Relaxed structures: P63mc AlN(10-10) on Pm-3m CsPbF3(100)

3 cells of AlN(10-10) on 2 of CsPbF3(100), with [0001] along [010]; the film is strained by +3.2% and −3.4% in the plane and +0.0% along its normal. The learned potential PET-MAD placed the film on the substrate, for up to three pairs of terminations. DFT then relaxed up to 6 Å on each side of the interface, with the rest of the substrate held and the rest of the film rigid, and the same atoms of each slab alone.

The interface (42 Al, 8 Cs, 24 F, 42 N and 8 Pb atoms), relaxed in r2SCAN+rVV10:
124
Lattice="4.8015 0 0 0 9.603 0 0 0 50.4" pbc="T T F"
F 2.376 2.401 7.23
F 2.376 7.202 7.23
Cs 0.022 0.003 7.394
Cs 0.022 4.804 7.394
F 2.346 0.023 9.421
F 0.057 2.371 9.416
F 2.346 4.824 9.421
F 0.057 7.172 9.416
Pb 2.434 2.416 9.529
Pb 2.434 7.218 9.529
Cs 0 0 12.07
F 2.401 2.401 12.07
Cs 0 4.801 12.07
F 2.401 7.202 12.07
F 2.401 0 14.471
F 0 2.401 14.471
Pb 2.401 2.401 14.471
F 2.401 4.801 14.471
F 0 7.202 14.471
Pb 2.401 7.202 14.471
Cs 0 0 16.871
F 2.401 2.401 16.871
Cs 0 4.801 16.871
F 2.401 7.202 16.871
F 2.401 0 19.272
F 0 2.401 19.272
Pb 2.401 2.401 19.272
F 2.401 4.801 19.272
F 0 7.202 19.272
Pb 2.401 7.202 19.272
Cs 4.732 9.588 21.473
Cs 4.448 4.803 21.573
F 2.875 2.3 21.658
F 2.841 7.294 21.659
F 1.906 4.771 23.478
Pb 1.808 2.49 24.055
Pb 1.805 7.079 24.084
F 4.394 9.532 24.507
F 4.298 3.133 24.57
F 4.303 6.379 24.573
N 2.106 3.116 26.249
Al 3.95 9.544 26.196
Al 3.955 3.141 26.321
N 2.106 6.379 26.255
Al 3.956 6.351 26.322
N 2.12 9.541 26.253
Al 1.585 4.746 27.046
Al 1.593 1.487 27.1
N 4.513 1.538 27.072
N 4.507 4.745 27.08
Al 1.593 8.002 27.113
N 4.514 7.951 27.079
N 2.103 1.545 28.922
Al 3.983 1.534 28.896
N 2.1 4.745 28.883
Al 3.982 4.745 28.913
N 2.104 7.945 28.93
Al 3.983 7.955 28.901
Al 1.587 3.145 29.774
N 4.503 3.143 29.764
Al 1.587 6.343 29.776
N 4.503 6.345 29.765
Al 1.588 9.547 29.786
N 4.507 9.547 29.77
N 2.103 3.144 31.59
Al 3.986 3.144 31.582
N 2.103 6.345 31.59
Al 3.986 6.345 31.582
N 2.103 9.546 31.59
Al 3.986 9.546 31.582
Al 1.585 1.544 32.466
N 4.503 1.544 32.457
Al 1.585 4.745 32.466
N 4.503 4.745 32.457
Al 1.585 7.946 32.466
N 4.503 7.946 32.457
N 2.103 1.543 34.277
Al 3.986 1.544 34.269
N 2.103 4.744 34.277
Al 3.986 4.745 34.269
N 2.103 7.945 34.277
Al 3.986 7.946 34.269
N 4.503 3.145 35.144
N 4.503 6.346 35.144
N 4.503 9.547 35.144
Al 1.585 3.144 35.153
Al 1.585 6.345 35.153
Al 1.585 9.546 35.153
N 2.103 3.144 36.964
Al 3.986 3.144 36.955
N 2.103 6.345 36.964
Al 3.986 6.345 36.955
N 2.103 9.546 36.964
Al 3.986 9.546 36.955
Al 1.585 1.544 37.839
N 4.503 1.544 37.83
Al 1.585 4.745 37.839
N 4.503 4.745 37.83
Al 1.585 7.946 37.839
N 4.503 7.946 37.83
Al 3.997 1.544 39.65
Al 3.997 4.745 39.65
Al 3.997 7.946 39.65
N 2.108 1.542 39.652
N 2.108 4.744 39.652
N 2.108 7.944 39.652
Al 1.576 3.143 40.483
N 4.504 3.145 40.513
Al 1.576 6.344 40.483
N 4.504 6.346 40.513
Al 1.576 9.545 40.483
N 4.504 9.547 40.513
N 2.127 3.143 42.336
N 2.127 6.344 42.336
N 2.127 9.545 42.336
Al 4.011 3.144 42.398
Al 4.011 6.345 42.398
Al 4.011 9.546 42.398
Al 1.478 1.543 42.964
Al 1.478 4.744 42.964
Al 1.478 7.945 42.964
N 4.52 1.544 43.157
N 4.52 4.745 43.157
N 4.52 7.946 43.157

The strained slab of P63mc AlN(10-10) alone (42 Al and 42 N atoms), relaxed in r2SCAN+rVV10:
84
Lattice="4.8015 0 0 0 9.603 0 0 0 30.24" pbc="T T F"
N 2.126 3.141 6.675
N 2.126 6.342 6.675
N 2.126 9.543 6.675
Al 3.885 3.141 6.863
Al 3.885 6.342 6.863
Al 3.885 9.543 6.863
Al 1.615 1.541 7.428
Al 1.616 4.742 7.428
Al 1.616 7.943 7.428
N 4.535 1.541 7.499
N 4.535 4.742 7.499
N 4.535 7.943 7.499
N 2.109 1.541 9.317
Al 3.982 1.541 9.343
N 2.109 4.742 9.317
Al 3.982 4.742 9.343
N 2.108 7.943 9.317
Al 3.982 7.943 9.343
Al 1.601 3.141 10.175
N 4.514 3.141 10.178
Al 1.601 6.342 10.175
N 4.514 6.342 10.178
Al 1.601 9.543 10.175
N 4.514 9.543 10.178
N 2.108 3.141 12
Al 3.991 3.142 11.992
N 2.108 6.342 12
Al 3.991 6.343 11.992
N 2.108 9.543 12
Al 3.991 9.544 11.992
Al 1.589 1.541 12.876
N 4.508 1.541 12.867
Al 1.589 4.742 12.876
N 4.508 4.742 12.867
Al 1.589 7.943 12.876
N 4.508 7.943 12.867
N 2.108 1.541 14.687
Al 3.991 1.541 14.679
N 2.108 4.742 14.687
Al 3.991 4.742 14.679
N 2.108 7.943 14.687
Al 3.991 7.943 14.679
Al 1.589 3.141 15.563
N 4.508 3.142 15.554
Al 1.589 6.342 15.563
N 4.508 6.343 15.554
Al 1.589 9.543 15.563
N 4.508 9.544 15.554
N 2.108 3.141 17.374
Al 3.991 3.142 17.365
N 2.108 6.342 17.374
Al 3.991 6.343 17.365
N 2.108 9.543 17.374
Al 3.991 9.544 17.365
Al 1.589 1.541 18.249
N 4.508 1.541 18.24
Al 1.589 4.742 18.249
N 4.508 4.742 18.24
Al 1.589 7.943 18.249
N 4.508 7.943 18.24
N 2.113 1.54 20.062
Al 4.002 1.541 20.06
N 2.113 4.741 20.062
Al 4.002 4.742 20.06
N 2.113 7.942 20.062
Al 4.002 7.944 20.06
Al 1.581 3.141 20.893
N 4.508 3.142 20.923
Al 1.581 6.342 20.893
N 4.508 6.343 20.923
Al 1.581 9.543 20.893
N 4.508 9.544 20.923
N 2.132 3.14 22.746
N 2.132 6.341 22.746
N 2.132 9.542 22.746
Al 4.016 3.141 22.809
Al 4.016 6.342 22.809
Al 4.016 9.543 22.809
Al 1.482 1.54 23.375
Al 1.482 4.741 23.375
Al 1.482 7.942 23.375
N 4.524 1.541 23.567
N 4.524 4.742 23.567
N 4.524 7.943 23.567

The interface (42 Al, 8 Cs, 24 F, 42 N and 8 Pb atoms), relaxed in r2SCAN+rVV10:
124
Lattice="4.8015 0 0 0 9.603 0 0 0 50.4" pbc="T T F"
Pb 2.391 2.399 7.352
Pb 2.391 7.2 7.352
F 2.389 0.002 7.761
F 4.801 2.4 7.761
F 2.389 4.804 7.761
F 4.801 7.201 7.761
F 2.397 2.399 9.559
F 2.397 7.201 9.559
Cs 4.796 -0.001 9.7
Cs 4.796 4.801 9.7
F 2.401 0 12.05
F 0 2.401 12.05
Pb 2.401 2.401 12.05
F 2.401 4.801 12.05
F 0 7.202 12.05
Pb 2.401 7.202 12.05
Cs 0 0 14.451
F 2.401 2.401 14.451
Cs 0 4.801 14.451
F 2.401 7.202 14.451
F 2.401 0 16.851
F 0 2.401 16.851
Pb 2.401 2.401 16.851
F 2.401 4.801 16.851
F 0 7.202 16.851
Pb 2.401 7.202 16.851
Cs 0 0 19.252
F 2.401 2.401 19.252
Cs 0 4.801 19.252
F 2.401 7.202 19.252
F 4.782 2.409 21.069
F 2.399 9.545 21.108
F 4.793 7.219 21.209
F 2.374 4.754 21.274
Pb 2.396 2.356 21.492
Pb 2.399 7.237 21.572
Cs 0.035 0.286 23.565
Cs 4.729 4.35 23.575
F 2.566 2.402 24.308
F 2.54 8.486 24.346
N 0.347 2.28 26.079
Al 2.171 2.272 26.079
N 0.365 5.47 26.129
N 0.358 8.692 26.143
Al 2.174 8.655 26.1
Al 2.117 5.484 26.458
N 2.755 0.676 26.88
Al 4.648 0.687 26.925
Al 4.654 3.833 26.944
N 2.768 3.855 26.943
Al 4.65 7.113 26.912
N 2.771 7.092 26.969
Al 2.227 0.675 28.722
N 0.349 0.682 28.771
Al 2.23 3.846 28.794
N 0.353 3.871 28.781
N 0.351 7.076 28.776
Al 2.227 7.106 28.8
N 2.756 2.26 29.626
Al 4.639 2.265 29.64
N 2.75 5.473 29.618
Al 4.64 5.479 29.634
N 2.755 8.696 29.628
Al 4.641 8.686 29.63
Al 2.233 2.275 31.442
Al 2.233 5.476 31.442
Al 2.233 8.677 31.442
N 0.35 2.275 31.45
N 0.35 5.476 31.45
N 0.35 8.677 31.45
N 2.75 0.675 32.317
Al 4.633 0.675 32.326
N 2.75 3.876 32.317
Al 4.633 3.876 32.326
N 2.75 7.077 32.317
Al 4.633 7.077 32.326
N 0.35 0.674 34.137
Al 2.233 0.675 34.128
N 0.35 3.875 34.137
Al 2.233 3.876 34.128
N 0.35 7.076 34.137
Al 2.233 7.077 34.128
N 2.75 2.276 35.003
Al 4.633 2.275 35.012
N 2.75 5.477 35.003
Al 4.633 5.476 35.012
N 2.75 8.678 35.003
Al 4.633 8.677 35.012
N 0.35 2.275 36.824
Al 2.233 2.275 36.815
N 0.35 5.476 36.824
Al 2.233 5.476 36.815
N 0.35 8.677 36.824
Al 2.233 8.677 36.815
N 2.75 0.675 37.69
Al 4.633 0.675 37.699
N 2.75 3.876 37.69
Al 4.633 3.876 37.699
N 2.75 7.077 37.69
Al 4.633 7.077 37.699
N 0.355 0.674 39.512
Al 2.244 0.675 39.51
N 0.355 3.874 39.512
Al 2.244 3.876 39.51
N 0.355 7.075 39.512
Al 2.244 7.077 39.51
Al 4.625 2.274 40.343
Al 4.625 5.475 40.343
Al 4.625 8.676 40.343
N 2.751 2.276 40.373
N 2.751 5.477 40.373
N 2.751 8.678 40.373
N 0.374 2.274 42.196
N 0.374 5.475 42.196
N 0.374 8.676 42.196
Al 2.258 2.275 42.258
Al 2.258 5.476 42.258
Al 2.258 8.677 42.258
Al 4.526 0.674 42.824
Al 4.526 3.875 42.824
Al 4.526 7.076 42.824
N 2.767 0.675 43.016
N 2.767 3.876 43.016
N 2.767 7.077 43.016
